Relaxed structures from a DFT study of Ta on W's site in free-standing monolayer 2H-WS2

They can include metastable forms and reference structures, such as a clean host or a free molecule. Learned potentials proposed many of the starting structures, and made any amorphous part.

A slab (S72TaW35, charge +2, net moment 1 μB), relaxed in r2SCAN+rVV10:
108
Lattice="19.0199 0 0 -9.5099 16.4717 0 0 0 19" pbc="T T F"
S 3.172 1.833 7.946
S 6.35 1.833 7.938
S 9.512 1.827 7.936
S 12.674 1.833 7.939
S 15.851 1.833 7.947
S 0.002 1.871 7.943
S -1.592 4.603 7.938
S 1.595 4.604 7.937
S 4.761 4.576 7.939
S 7.926 4.577 7.938
S 11.098 4.577 7.938
S 14.262 4.576 7.94
S -3.168 7.33 7.936
S 0.002 7.33 7.937
S 3.171 7.33 7.936
S 6.345 7.322 7.937
S 9.512 7.315 7.937
S 12.679 7.321 7.937
S -4.746 10.058 7.935
S -1.583 10.068 7.936
S 1.587 10.068 7.936
S 4.75 10.058 7.935
S 7.922 10.06 7.939
S 11.101 10.06 7.939
S -6.327 12.796 7.943
S -3.156 12.806 7.936
S 0.002 12.805 7.935
S 3.16 12.806 7.936
S 6.331 12.796 7.943
S 9.512 12.798 7.942
S -7.88 15.537 7.935
S -4.728 15.545 7.939
S 4.731 15.545 7.94
S 7.884 15.536 7.936
S -1.578 15.554 7.937
S 1.581 15.554 7.937
W 6.352 0.003 9.5
W 12.671 0.003 9.5
W 4.757 2.739 9.499
W 7.934 2.747 9.5
W 11.089 2.747 9.5
W 14.267 2.739 9.5
W -1.585 2.784 9.5
W 1.588 2.784 9.499
W -3.18 5.505 9.5
W 0.002 5.501 9.5
W 3.183 5.505 9.5
W 6.34 5.495 9.5
W 9.512 5.486 9.5
W 12.683 5.495 9.501
W -4.753 8.232 9.5
W -1.58 8.244 9.5
W 1.584 8.244 9.5
W 4.756 8.232 9.5
W 7.931 8.234 9.5
W 11.092 8.233 9.5
W -6.325 10.969 9.5
W -3.167 10.979 9.5
W 0.002 10.977 9.5
W 3.171 10.979 9.5
W 6.328 10.969 9.5
W 9.512 10.97 9.5
W -7.917 13.711 9.5
W -4.74 13.712 9.5
W -1.574 13.724 9.5
W 1.577 13.723 9.5
W 4.743 13.712 9.5
W 7.921 13.711 9.5
W -6.301 16.463 9.499
W 0.002 16.467 9.5
W 6.304 16.462 9.5
Ta 9.512 16.45 9.499
S 3.172 1.833 11.052
S 6.349 1.833 11.061
S 9.511 1.827 11.064
S 12.674 1.833 11.062
S 15.852 1.833 11.053
S 0.002 1.871 11.055
S -1.592 4.603 11.062
S 1.596 4.603 11.062
S 4.761 4.576 11.06
S 7.925 4.577 11.063
S 11.098 4.577 11.063
S 14.263 4.576 11.061
S -3.168 7.33 11.064
S 0.002 7.329 11.063
S 3.171 7.33 11.064
S 6.345 7.321 11.063
S 9.512 7.315 11.064
S 12.679 7.322 11.064
S -4.746 10.058 11.065
S -1.583 10.068 11.064
S 1.587 10.068 11.064
S 4.75 10.058 11.065
S 7.922 10.061 11.061
S 11.102 10.061 11.061
S -6.327 12.796 11.057
S -3.157 12.806 11.064
S 0.002 12.805 11.065
S 3.16 12.806 11.064
S 6.331 12.796 11.057
S 9.512 12.798 11.057
S -7.88 15.537 11.064
S -4.728 15.545 11.06
S 4.731 15.545 11.06
S 7.884 15.537 11.064
S -1.578 15.554 11.063
S 1.581 15.554 11.063

A slab (S72TaW35, charge +1), relaxed in r2SCAN+rVV10:
108
Lattice="19.0199 0 0 -9.5099 16.4717 0 0 0 19" pbc="T T F"
S 3.181 1.839 7.942
S 6.352 1.83 7.943
S 9.509 1.829 7.945
S 12.676 1.835 7.946
S -0.005 1.873 7.94
S -1.589 4.611 7.939
S 1.596 4.596 7.943
S 4.758 4.58 7.944
S 7.929 4.579 7.944
S 11.098 4.575 7.948
S 14.259 4.578 7.946
S -3.168 7.329 7.946
S 0 7.333 7.943
S 3.173 7.333 7.94
S 6.344 7.32 7.945
S 9.509 7.317 7.945
S 12.68 7.324 7.946
S -4.749 10.061 7.944
S -1.582 10.071 7.945
S 1.586 10.067 7.945
S 4.747 10.06 7.942
S 7.923 10.063 7.946
S 11.102 10.057 7.945
S -6.326 12.8 7.948
S -3.157 12.805 7.944
S -0.001 12.807 7.945
S 3.161 12.807 7.944
S 6.33 12.793 7.946
S 9.509 12.797 7.944
S -7.881 15.531 7.924
S 4.723 15.543 7.941
S 7.886 15.539 7.942
S -4.738 15.551 7.947
S -1.577 15.556 7.944
S 1.58 15.552 7.947
S 15.855 1.828 7.952
W 3.19 0.014 9.501
W 12.669 0.007 9.508
W 4.768 2.744 9.503
W 11.088 2.742 9.509
W 14.274 2.741 9.506
W -1.587 2.799 9.501
W 1.586 2.76 9.5
W 7.929 2.753 9.508
W 0.009 5.503 9.504
W 3.177 5.513 9.504
W 6.339 5.489 9.507
W 9.515 5.489 9.509
W 12.68 5.499 9.509
W 15.839 5.498 9.507
W -4.75 8.236 9.509
W -1.583 8.249 9.508
W 1.584 8.239 9.507
W 4.759 8.235 9.507
W 7.927 8.239 9.508
W 11.091 8.229 9.509
W -6.331 10.976 9.507
W -3.169 10.976 9.509
W 0.005 10.979 9.51
W 3.168 10.983 9.509
W 6.326 10.965 9.507
W 9.519 10.971 9.506
W -4.734 13.716 9.506
W -1.58 13.729 9.509
W 1.576 13.719 9.51
W 4.749 13.714 9.507
W 7.915 13.72 9.503
W 11.093 13.702 9.502
W 6.294 16.447 9.503
Ta -9.471 16.451 9.499
W -3.161 16.468 9.506
W 0.003 16.469 9.509
S 3.179 1.839 11.06
S 6.348 1.83 11.068
S 9.507 1.83 11.073
S 12.678 1.835 11.07
S 15.858 1.827 11.053
S -0.004 1.871 11.059
S -1.587 4.608 11.069
S 1.596 4.592 11.062
S 4.756 4.578 11.065
S 7.927 4.579 11.072
S 11.098 4.575 11.071
S 14.261 4.576 11.069
S -3.167 7.327 11.071
S 0.001 7.33 11.07
S 3.173 7.331 11.072
S 6.344 7.319 11.07
S 9.508 7.318 11.073
S 12.68 7.324 11.073
S -4.751 10.062 11.074
S -1.582 10.07 11.074
S 1.587 10.066 11.073
S 4.749 10.059 11.073
S 7.924 10.065 11.068
S 11.101 10.06 11.07
S -6.329 12.803 11.062
S -3.16 12.806 11.072
S -0.002 12.808 11.075
S 3.163 12.808 11.073
S 6.332 12.795 11.064
S 9.509 12.8 11.063
S -7.882 15.533 11.076
S 4.728 15.544 11.07
S 7.889 15.541 11.061
S -4.741 15.553 11.061
S -1.579 15.557 11.073
S 1.581 15.553 11.072

A slab (S72TaW35, charge +1, net moment 2 μB), relaxed in r2SCAN+rVV10:
108
Lattice="19.0199 0 0 -9.5099 16.4717 0 0 0 19" pbc="T T F"
S 3.169 1.833 7.945
S 6.346 1.833 7.937
S 9.509 1.829 7.935
S 12.672 1.832 7.936
S 15.849 1.833 7.944
S 0 1.87 7.94
S -1.593 4.601 7.935
S 1.592 4.602 7.934
S 4.758 4.577 7.938
S 7.924 4.577 7.937
S 11.095 4.577 7.936
S 14.261 4.577 7.938
S -3.17 7.329 7.935
S 0 7.329 7.936
S 3.17 7.329 7.935
S 6.342 7.322 7.936
S 9.51 7.317 7.935
S 12.677 7.322 7.936
S -4.75 10.06 7.934
S -1.585 10.068 7.935
S 1.585 10.068 7.935
S 4.749 10.06 7.934
S 7.92 10.062 7.937
S 11.098 10.062 7.937
S -6.331 12.798 7.94
S -3.161 12.807 7.935
S 0 12.806 7.934
S 3.159 12.807 7.935
S 6.33 12.798 7.94
S 9.51 12.8 7.939
S -7.882 15.537 7.932
S -4.731 15.546 7.936
S 4.731 15.546 7.936
S 7.881 15.537 7.932
S -1.581 15.555 7.936
S 1.58 15.555 7.935
W 6.349 0.002 9.5
W 12.67 0.002 9.499
W 4.756 2.742 9.5
W 7.93 2.746 9.5
W 11.089 2.746 9.5
W 14.263 2.742 9.5
W -1.59 2.783 9.5
W 1.589 2.784 9.5
W -3.178 5.503 9.5
W 0 5.5 9.5
W 3.177 5.503 9.5
W 6.339 5.495 9.5
W 9.509 5.489 9.5
W 12.68 5.495 9.5
W -4.755 8.234 9.5
W -1.584 8.243 9.5
W 1.583 8.243 9.5
W 4.754 8.234 9.5
W 7.927 8.234 9.5
W 11.092 8.234 9.5
W -6.329 10.971 9.5
W -3.169 10.979 9.5
W -0.001 10.979 9.5
W 3.168 10.979 9.5
W 6.329 10.971 9.5
W 9.509 10.973 9.5
W -4.743 13.716 9.5
W -1.578 13.724 9.5
W 1.577 13.724 9.499
W 4.742 13.716 9.5
W 7.919 13.711 9.5
W 11.1 13.711 9.5
W -6.303 16.461 9.5
W -0.001 16.469 9.5
W 6.303 16.462 9.5
Ta 9.509 16.452 9.5
S 3.169 1.833 11.055
S 6.346 1.833 11.063
S 9.51 1.828 11.065
S 12.672 1.832 11.063
S 15.849 1.833 11.055
S 0 1.87 11.06
S -1.593 4.601 11.065
S 1.592 4.602 11.066
S 4.758 4.576 11.062
S 7.924 4.577 11.063
S 11.095 4.577 11.063
S 14.261 4.576 11.062
S -3.17 7.329 11.064
S 0 7.329 11.063
S 3.169 7.329 11.065
S 6.342 7.322 11.064
S 9.51 7.317 11.064
S 12.677 7.322 11.064
S -4.75 10.06 11.066
S -1.586 10.068 11.065
S 1.584 10.069 11.065
S 4.749 10.06 11.066
S 7.92 10.062 11.062
S 11.099 10.062 11.062
S -6.331 12.798 11.06
S -3.161 12.807 11.064
S 0 12.807 11.065
S 3.159 12.807 11.064
S 6.33 12.798 11.06
S 9.51 12.799 11.061
S -7.882 15.537 11.068
S -4.731 15.546 11.064
S 4.731 15.546 11.063
S 7.881 15.537 11.068
S -1.581 15.555 11.064
S 1.58 15.555 11.063

A slab (S72TaW35, net moment 1 μB), relaxed in r2SCAN+rVV10:
108
Lattice="19.0199 0 0 -9.5099 16.4717 0 0 0 19" pbc="T T F"
S 3.178 1.833 7.941
S 6.346 1.83 7.939
S 9.51 1.83 7.939
S 12.677 1.831 7.94
S 15.852 1.829 7.948
S -0.002 1.872 7.938
S -1.588 4.603 7.936
S 1.593 4.592 7.94
S 4.758 4.578 7.94
S 7.927 4.576 7.939
S 11.096 4.575 7.94
S 14.263 4.578 7.94
S -3.17 7.328 7.939
S 0.001 7.33 7.938
S 3.172 7.328 7.936
S 6.342 7.32 7.939
S 9.51 7.319 7.939
S 12.68 7.321 7.939
S -4.75 10.062 7.938
S -1.582 10.068 7.938
S 1.585 10.066 7.938
S 4.75 10.061 7.936
S 7.924 10.062 7.94
S 11.099 10.061 7.939
S -6.327 12.799 7.941
S -3.162 12.806 7.938
S 0 12.808 7.938
S 3.163 12.806 7.938
S 6.33 12.796 7.939
S 9.511 12.802 7.941
S -7.882 15.532 7.925
S 4.73 15.546 7.936
S 7.888 15.537 7.937
S -4.738 15.552 7.941
S -1.579 15.554 7.937
S 1.579 15.553 7.939
W 3.193 0.005 9.501
W 9.51 -0.002 9.502
W 12.669 0.001 9.502
W 4.762 2.745 9.501
W 7.928 2.747 9.502
W 11.092 2.744 9.502
W 14.268 2.744 9.501
W -1.588 2.787 9.501
W 1.591 2.761 9.501
W -3.176 5.499 9.502
W 0.004 5.503 9.501
W 3.175 5.504 9.501
W 6.342 5.49 9.502
W 9.511 5.49 9.502
W 12.68 5.493 9.502
W -4.753 8.236 9.502
W -1.583 8.242 9.502
W 1.586 8.239 9.502
W 4.756 8.236 9.502
W 7.926 8.234 9.502
W 11.095 8.232 9.502
W -6.332 10.974 9.502
W -3.166 10.978 9.502
W 0.002 10.98 9.502
W 3.168 10.979 9.502
W 6.331 10.97 9.501
W 9.513 10.975 9.501
W -4.742 13.719 9.501
W -1.581 13.725 9.502
W 1.58 13.722 9.502
W 4.747 13.717 9.501
W 7.915 13.713 9.5
W 11.102 13.704 9.5
Ta -9.483 16.455 9.5
W -3.159 16.469 9.502
W 6.303 16.453 9.5
S 3.178 1.833 11.06
S 6.346 1.83 11.064
S 9.51 1.83 11.065
S 12.678 1.831 11.064
S 15.853 1.828 11.053
S -0.002 1.871 11.063
S -1.588 4.602 11.066
S 1.593 4.591 11.062
S 4.757 4.578 11.063
S 7.927 4.576 11.065
S 11.096 4.575 11.064
S 14.263 4.577 11.064
S -3.169 7.327 11.065
S 0.002 7.329 11.065
S 3.172 7.327 11.067
S 6.341 7.32 11.064
S 9.51 7.319 11.065
S 12.68 7.321 11.065
S -4.75 10.062 11.067
S -1.582 10.068 11.067
S 1.585 10.066 11.066
S 4.75 10.061 11.067
S 7.924 10.063 11.063
S 11.098 10.061 11.064
S -6.328 12.799 11.062
S -3.162 12.807 11.066
S 0 12.808 11.066
S 3.164 12.806 11.065
S 6.331 12.797 11.062
S 9.511 12.803 11.061
S -7.883 15.532 11.075
S 4.731 15.546 11.066
S 7.889 15.537 11.063
S -4.739 15.552 11.062
S -1.579 15.554 11.066
S 1.58 15.553 11.065

A slab (S72TaW35, charge +1, net moment 2 μB), relaxed in HSE06:
108
Lattice="18.9535 0 0 -9.4768 16.4142 0 0 0 19" pbc="T T F"
S 6.325 1.826 7.941
S 9.477 1.823 7.938
S 12.628 1.826 7.94
S 0 1.869 7.95
S -1.588 4.591 7.936
S 1.588 4.591 7.936
S 4.743 4.561 7.942
S 7.897 4.561 7.941
S 11.056 4.561 7.941
S 14.211 4.561 7.942
S -3.16 7.304 7.939
S 0 7.305 7.94
S 3.16 7.304 7.939
S 6.321 7.296 7.939
S 9.477 7.292 7.939
S 12.633 7.296 7.939
S -4.733 10.025 7.937
S -1.579 10.033 7.938
S 1.579 10.033 7.939
S 4.734 10.025 7.937
S 7.894 10.026 7.941
S 11.06 10.026 7.941
S -6.308 12.751 7.943
S -3.15 12.761 7.94
S 0 12.762 7.938
S 3.15 12.761 7.939
S 6.308 12.751 7.943
S 9.477 12.753 7.942
S -7.847 15.48 7.935
S -4.708 15.489 7.937
S -1.574 15.5 7.94
S 1.573 15.5 7.94
S 4.708 15.489 7.937
S 7.847 15.48 7.936
S 3.159 1.825 7.951
S 15.795 1.825 7.951
W 6.329 0.002 9.5
W 9.477 0 9.5
W 12.625 0.002 9.5
W 4.74 2.733 9.5
W 7.903 2.736 9.5
W 11.051 2.736 9.5
W 14.213 2.733 9.5
W -1.585 2.785 9.5
W 1.585 2.785 9.5
W -3.167 5.484 9.5
W 0 5.483 9.5
W 3.167 5.483 9.5
W 6.319 5.476 9.5
W 9.477 5.47 9.5
W 12.635 5.476 9.5
W -4.74 8.207 9.5
W -1.579 8.215 9.5
W 1.58 8.215 9.5
W 4.74 8.207 9.5
W 7.9 8.204 9.5
W 11.054 8.204 9.5
W -6.307 10.931 9.5
W -3.157 10.94 9.5
W 0 10.941 9.5
W 3.158 10.94 9.5
W 6.307 10.931 9.5
W 9.477 10.934 9.5
W -4.728 13.668 9.5
W -1.572 13.674 9.5
W 1.573 13.675 9.5
W 4.727 13.668 9.5
W 7.892 13.66 9.5
W 11.061 13.66 9.5
W -6.269 16.398 9.5
W 6.269 16.398 9.5
Ta 9.478 16.381 9.5
S 3.159 1.825 11.049
S 15.795 1.825 11.048
S 6.325 1.827 11.059
S 9.477 1.823 11.061
S 12.628 1.826 11.059
S 0 1.87 11.05
S -1.588 4.592 11.063
S 1.588 4.591 11.063
S 4.743 4.561 11.058
S 7.897 4.561 11.058
S 11.056 4.561 11.058
S 14.211 4.561 11.058
S -3.16 7.304 11.06
S 0 7.305 11.059
S 3.16 7.304 11.06
S 6.321 7.296 11.06
S 9.477 7.292 11.06
S 12.633 7.296 11.06
S -4.733 10.025 11.062
S -1.579 10.033 11.061
S 1.579 10.033 11.061
S 4.734 10.025 11.062
S 7.894 10.026 11.058
S 11.06 10.026 11.058
S -6.308 12.751 11.056
S -3.15 12.761 11.06
S 0 12.762 11.061
S 3.15 12.761 11.06
S 6.308 12.751 11.056
S 9.477 12.753 11.058
S -7.846 15.479 11.065
S -4.708 15.489 11.062
S -1.573 15.5 11.059
S 1.573 15.5 11.059
S 4.708 15.489 11.062
S 7.846 15.479 11.064

A slab (S72TaW35, charge +1), relaxed in HSE06:
108
Lattice="18.9535 0 0 -9.4768 16.4142 0 0 0 19" pbc="T T F"
S 3.172 1.833 7.942
S 6.329 1.823 7.941
S 9.474 1.823 7.941
S 12.632 1.828 7.943
S -0.007 1.867 7.948
S -1.583 4.6 7.933
S 1.592 4.575 7.944
S 4.741 4.563 7.944
S 7.9 4.563 7.941
S 11.058 4.558 7.944
S 14.209 4.56 7.943
S -3.159 7.302 7.943
S 0 7.305 7.941
S 3.161 7.305 7.938
S 6.321 7.293 7.943
S 9.475 7.291 7.941
S 12.634 7.298 7.941
S -4.735 10.027 7.94
S -1.578 10.036 7.94
S 1.58 10.031 7.941
S 4.731 10.023 7.938
S 7.895 10.027 7.944
S 11.062 10.021 7.941
S 6.31 12.748 7.945
S -6.308 12.757 7.948
S -3.15 12.761 7.939
S -0.003 12.763 7.94
S 3.15 12.761 7.942
S 9.476 12.75 7.943
S -7.849 15.474 7.917
S -4.725 15.499 7.947
S -1.574 15.501 7.94
S 1.573 15.498 7.944
S 4.701 15.485 7.934
S 7.855 15.486 7.948
S 15.805 1.818 7.959
W 3.176 0.019 9.5
W 9.477 -0.001 9.501
W 12.626 0.006 9.501
W 1.586 2.746 9.5
W 4.752 2.734 9.501
W 7.901 2.742 9.501
W 11.05 2.732 9.501
W 14.223 2.731 9.501
W -1.578 2.808 9.5
W 0.006 5.482 9.5
W 3.165 5.492 9.501
W 6.319 5.47 9.501
W 9.479 5.47 9.501
W 12.636 5.479 9.501
W 15.784 5.476 9.5
W -4.738 8.208 9.501
W -1.578 8.219 9.5
W 1.58 8.209 9.501
W 4.74 8.206 9.501
W 7.899 8.207 9.501
W 11.053 8.2 9.501
W -6.311 10.935 9.501
W -3.158 10.94 9.501
W 0.002 10.942 9.501
W 3.157 10.941 9.501
W 6.303 10.927 9.501
W 9.485 10.932 9.501
W -4.721 13.668 9.501
W -1.576 13.679 9.501
W 1.57 13.671 9.501
W 4.732 13.668 9.501
W 7.891 13.668 9.501
W 11.048 13.654 9.5
Ta -9.418 16.381 9.501
W -3.149 16.412 9.501
W 6.256 16.377 9.5
S 15.806 1.817 11.041
S 3.172 1.833 11.059
S 6.328 1.823 11.06
S 9.474 1.823 11.061
S 12.632 1.828 11.059
S -0.007 1.867 11.053
S -1.583 4.6 11.067
S 1.591 4.575 11.056
S 4.74 4.562 11.057
S 7.9 4.563 11.061
S 11.058 4.558 11.058
S 14.21 4.56 11.059
S -3.159 7.302 11.058
S 0 7.305 11.06
S 3.161 7.305 11.064
S 6.321 7.293 11.06
S 9.475 7.291 11.061
S 12.635 7.298 11.061
S -4.735 10.027 11.062
S -1.578 10.035 11.062
S 1.58 10.03 11.06
S 4.731 10.023 11.064
S 7.895 10.027 11.058
S 11.062 10.022 11.06
S 6.31 12.748 11.057
S -6.308 12.757 11.053
S -3.15 12.761 11.062
S -0.003 12.763 11.062
S 3.15 12.761 11.06
S 9.476 12.751 11.059
S -7.848 15.474 11.083
S -4.725 15.499 11.053
S -1.575 15.501 11.062
S 1.573 15.498 11.058
S 4.702 15.485 11.068
S 7.856 15.487 11.053

A slab (S72TaW35, charge +1), relaxed in HSE06:
108
Lattice="18.9535 0 0 -9.4768 16.4142 0 0 0 19" pbc="T T F"
S 6.325 1.827 7.941
S 9.477 1.823 7.938
S 12.629 1.826 7.94
S -1.587 4.591 7.935
S 1.587 4.59 7.935
S 4.744 4.562 7.942
S 7.898 4.56 7.941
S 11.056 4.561 7.941
S 14.211 4.562 7.941
S -3.161 7.304 7.94
S 0.001 7.305 7.941
S 3.161 7.303 7.94
S 6.32 7.296 7.939
S 9.477 7.292 7.939
S 12.633 7.296 7.939
S -4.733 10.025 7.937
S -1.579 10.033 7.939
S 1.579 10.033 7.939
S 4.734 10.025 7.938
S 7.894 10.025 7.941
S 11.059 10.025 7.941
S -6.309 12.751 7.943
S -3.151 12.761 7.94
S 0.001 12.762 7.938
S 3.151 12.76 7.94
S 6.309 12.751 7.943
S 9.477 12.752 7.942
S -7.848 15.48 7.934
S -4.709 15.49 7.937
S -1.573 15.499 7.941
S 1.573 15.5 7.94
S 4.709 15.489 7.936
S 7.849 15.48 7.934
S 3.16 1.824 7.952
S 15.795 1.824 7.953
S 0 1.866 7.95
W 6.329 0.003 9.5
W 9.477 0 9.499
W 12.626 0.002 9.499
W 4.741 2.733 9.5
W 7.904 2.735 9.5
W 11.051 2.736 9.499
W 14.213 2.734 9.5
W -1.585 2.789 9.5
W 1.587 2.788 9.5
W -3.167 5.483 9.5
W 0 5.481 9.5
W 3.167 5.482 9.5
W 6.319 5.476 9.5
W 9.477 5.471 9.5
W 12.635 5.475 9.5
W -4.74 8.207 9.5
W -1.579 8.214 9.5
W 1.58 8.215 9.5
W 4.74 8.207 9.5
W 7.9 8.203 9.5
W 11.054 8.204 9.5
W -6.307 10.931 9.5
W -3.157 10.94 9.5
W 0 10.942 9.5
W 3.158 10.939 9.5
W 6.308 10.931 9.5
W 9.476 10.933 9.5
W -4.729 13.668 9.5
W -1.572 13.674 9.499
W 1.573 13.674 9.499
W 4.729 13.668 9.5
W 7.895 13.66 9.5
W 11.059 13.661 9.5
W -6.268 16.397 9.5
W 6.268 16.396 9.5
Ta 9.477 16.377 9.5
S 3.16 1.824 11.048
S 15.794 1.824 11.046
S 0 1.866 11.05
S 6.326 1.826 11.059
S 9.478 1.823 11.061
S 12.629 1.826 11.059
S -1.587 4.591 11.065
S 1.587 4.59 11.065
S 4.744 4.562 11.058
S 7.898 4.56 11.058
S 11.056 4.561 11.058
S 14.21 4.562 11.058
S -3.161 7.304 11.059
S 0.001 7.305 11.058
S 3.161 7.304 11.06
S 6.32 7.296 11.06
S 9.477 7.292 11.06
S 12.633 7.296 11.06
S -4.733 10.025 11.062
S -1.579 10.033 11.06
S 1.579 10.033 11.061
S 4.734 10.025 11.062
S 7.894 10.024 11.058
S 11.06 10.025 11.058
S -6.309 12.751 11.056
S -3.151 12.761 11.059
S 0.001 12.762 11.061
S 3.151 12.76 11.059
S 6.309 12.751 11.056
S 9.477 12.752 11.058
S -7.848 15.48 11.066
S -4.709 15.489 11.063
S -1.573 15.499 11.058
S 1.573 15.5 11.058
S 4.709 15.489 11.063
S 7.849 15.48 11.066

A slab (S72TaW35, net moment 1 μB), relaxed in HSE06:
108
Lattice="18.9535 0 0 -9.4768 16.4142 0 0 0 19" pbc="T T F"
S 3.169 1.827 7.943
S 6.324 1.824 7.942
S 9.476 1.824 7.941
S 12.632 1.825 7.941
S -0.003 1.867 7.942
S -1.582 4.593 7.935
S 1.588 4.574 7.942
S 4.741 4.562 7.943
S 7.899 4.56 7.941
S 11.056 4.56 7.943
S 14.212 4.562 7.942
S -3.16 7.303 7.942
S 0.002 7.304 7.941
S 3.161 7.301 7.94
S 6.319 7.294 7.942
S 9.477 7.293 7.941
S 12.635 7.296 7.941
S -4.734 10.028 7.94
S -1.578 10.033 7.94
S 1.579 10.031 7.941
S 4.734 10.026 7.939
S 7.896 10.027 7.943
S 11.059 10.025 7.942
S -6.308 12.755 7.943
S -3.154 12.763 7.941
S -0.001 12.764 7.94
S 3.152 12.76 7.94
S 6.309 12.752 7.941
S 9.479 12.756 7.942
S -7.85 15.475 7.921
S -4.723 15.499 7.943
S -1.575 15.5 7.94
S 1.572 15.499 7.941
S 4.708 15.488 7.935
S 7.858 15.484 7.942
S 15.799 1.821 7.956
W 3.181 0.006 9.5
W 9.475 -0.001 9.5
W 12.625 0 9.499
W 1.591 2.75 9.5
W 4.745 2.736 9.501
W 7.9 2.738 9.5
W 11.054 2.734 9.5
W 14.215 2.736 9.499
W -1.581 2.792 9.5
W -3.165 5.481 9.5
W 0.003 5.483 9.5
W 3.163 5.484 9.501
W 6.32 5.472 9.501
W 9.477 5.471 9.5
W 12.635 5.474 9.5
W -4.739 8.209 9.5
W -1.578 8.214 9.5
W 1.582 8.211 9.5
W 4.738 8.207 9.5
W 7.898 8.205 9.5
W 11.056 8.204 9.5
W -6.311 10.934 9.5
W -3.156 10.941 9.5
W 0 10.943 9.5
W 3.157 10.939 9.5
W 6.309 10.933 9.5
W 9.479 10.936 9.5
W -4.729 13.673 9.5
W -1.577 13.677 9.5
W 1.574 13.674 9.5
W 4.73 13.67 9.499
W 7.89 13.661 9.499
W 11.061 13.656 9.5
Ta -9.435 16.39 9.5
W -3.148 16.412 9.5
W 6.268 16.387 9.499
S 15.799 1.821 11.043
S 3.168 1.827 11.058
S 6.324 1.824 11.059
S 9.476 1.824 11.059
S 12.632 1.825 11.058
S -0.004 1.867 11.057
S -1.582 4.592 11.065
S 1.588 4.574 11.058
S 4.741 4.562 11.058
S 7.899 4.56 11.059
S 11.056 4.559 11.058
S 14.212 4.562 11.058
S -3.16 7.303 11.058
S 0.002 7.304 11.059
S 3.161 7.301 11.061
S 6.319 7.294 11.059
S 9.477 7.293 11.059
S 12.635 7.296 11.059
S -4.734 10.028 11.06
S -1.578 10.033 11.06
S 1.579 10.031 11.059
S 4.734 10.026 11.061
S 7.896 10.027 11.057
S 11.059 10.026 11.058
S -6.308 12.755 11.057
S -3.153 12.763 11.06
S -0.001 12.764 11.06
S 3.152 12.76 11.059
S 6.309 12.752 11.057
S 9.478 12.757 11.057
S -7.85 15.475 11.079
S -4.723 15.499 11.057
S -1.575 15.5 11.06
S 1.572 15.499 11.058
S 4.708 15.488 11.064
S 7.858 15.484 11.057

A slab (S72TaW35, charge +2, net moment 1 μB), relaxed in HSE06:
108
Lattice="18.9535 0 0 -9.4768 16.4142 0 0 0 19" pbc="T T F"
S 6.328 1.825 7.94
S 9.474 1.821 7.936
S 12.629 1.829 7.94
S -1.587 4.595 7.935
S 1.591 4.591 7.935
S 4.741 4.56 7.94
S 7.898 4.563 7.939
S 11.059 4.559 7.94
S 14.208 4.559 7.942
S -3.157 7.303 7.939
S -0.002 7.304 7.939
S 3.161 7.307 7.938
S 6.323 7.294 7.938
S 9.474 7.289 7.938
S 12.633 7.299 7.938
S -4.735 10.023 7.936
S -1.579 10.036 7.937
S 1.582 10.031 7.937
S 4.731 10.022 7.936
S 7.894 10.028 7.94
S 11.063 10.023 7.94
S 6.311 12.748 7.943
S -6.308 12.753 7.943
S -3.147 12.759 7.938
S -0.002 12.76 7.936
S 3.149 12.763 7.938
S 9.475 12.75 7.942
S -7.845 15.479 7.935
S -4.71 15.487 7.937
S -1.573 15.502 7.939
S 1.576 15.498 7.94
S 4.705 15.487 7.937
S 7.846 15.482 7.936
S 3.16 1.828 7.951
S 15.8 1.822 7.951
S -0.001 1.868 7.951
W 6.326 -0.001 9.499
W 12.625 0.009 9.499
W 4.745 2.731 9.499
W 7.904 2.74 9.499
W 11.045 2.732 9.499
W 14.222 2.728 9.5
W -1.584 2.792 9.5
W 1.582 2.785 9.5
W 0.005 5.48 9.5
W 3.169 5.488 9.499
W 6.315 5.473 9.499
W 9.481 5.467 9.499
W 12.635 5.482 9.499
W 15.782 5.48 9.499
W -4.735 8.204 9.499
W -1.579 8.22 9.499
W 1.576 8.212 9.499
W 4.744 8.204 9.499
W 7.9 8.209 9.499
W 11.049 8.2 9.499
W -6.307 10.935 9.499
W -3.161 10.937 9.499
W 0.004 10.939 9.499
W 3.158 10.944 9.499
W 6.302 10.926 9.499
W 9.483 10.93 9.499
W -4.722 13.664 9.499
W -1.572 13.679 9.499
W 1.567 13.67 9.499
W 4.732 13.664 9.5
W 7.892 13.667 9.5
W 11.056 13.657 9.5
W -6.269 16.403 9.5
W 0.004 16.411 9.499
W 6.263 16.393 9.5
Ta 9.483 16.377 9.5
S 3.16 1.828 11.049
S 15.8 1.822 11.049
S -0.001 1.869 11.049
S 6.328 1.825 11.059
S 9.474 1.821 11.062
S 12.628 1.829 11.059
S -1.587 4.595 11.064
S 1.591 4.591 11.064
S 4.742 4.56 11.059
S 7.898 4.563 11.059
S 11.059 4.559 11.058
S 14.208 4.559 11.057
S -3.157 7.303 11.06
S -0.002 7.304 11.059
S 3.161 7.307 11.06
S 6.324 7.294 11.06
S 9.474 7.289 11.061
S 12.633 7.299 11.06
S -4.735 10.023 11.062
S -1.579 10.036 11.061
S 1.582 10.031 11.061
S 4.73 10.022 11.063
S 7.894 10.028 11.058
S 11.063 10.023 11.059
S 6.31 12.747 11.056
S -6.308 12.753 11.056
S -3.146 12.759 11.06
S -0.003 12.76 11.062
S 3.149 12.763 11.06
S 9.475 12.75 11.058
S -7.844 15.479 11.065
S -4.71 15.487 11.062
S -1.573 15.502 11.06
S 1.575 15.498 11.059
S 4.704 15.486 11.062
S 7.846 15.482 11.064
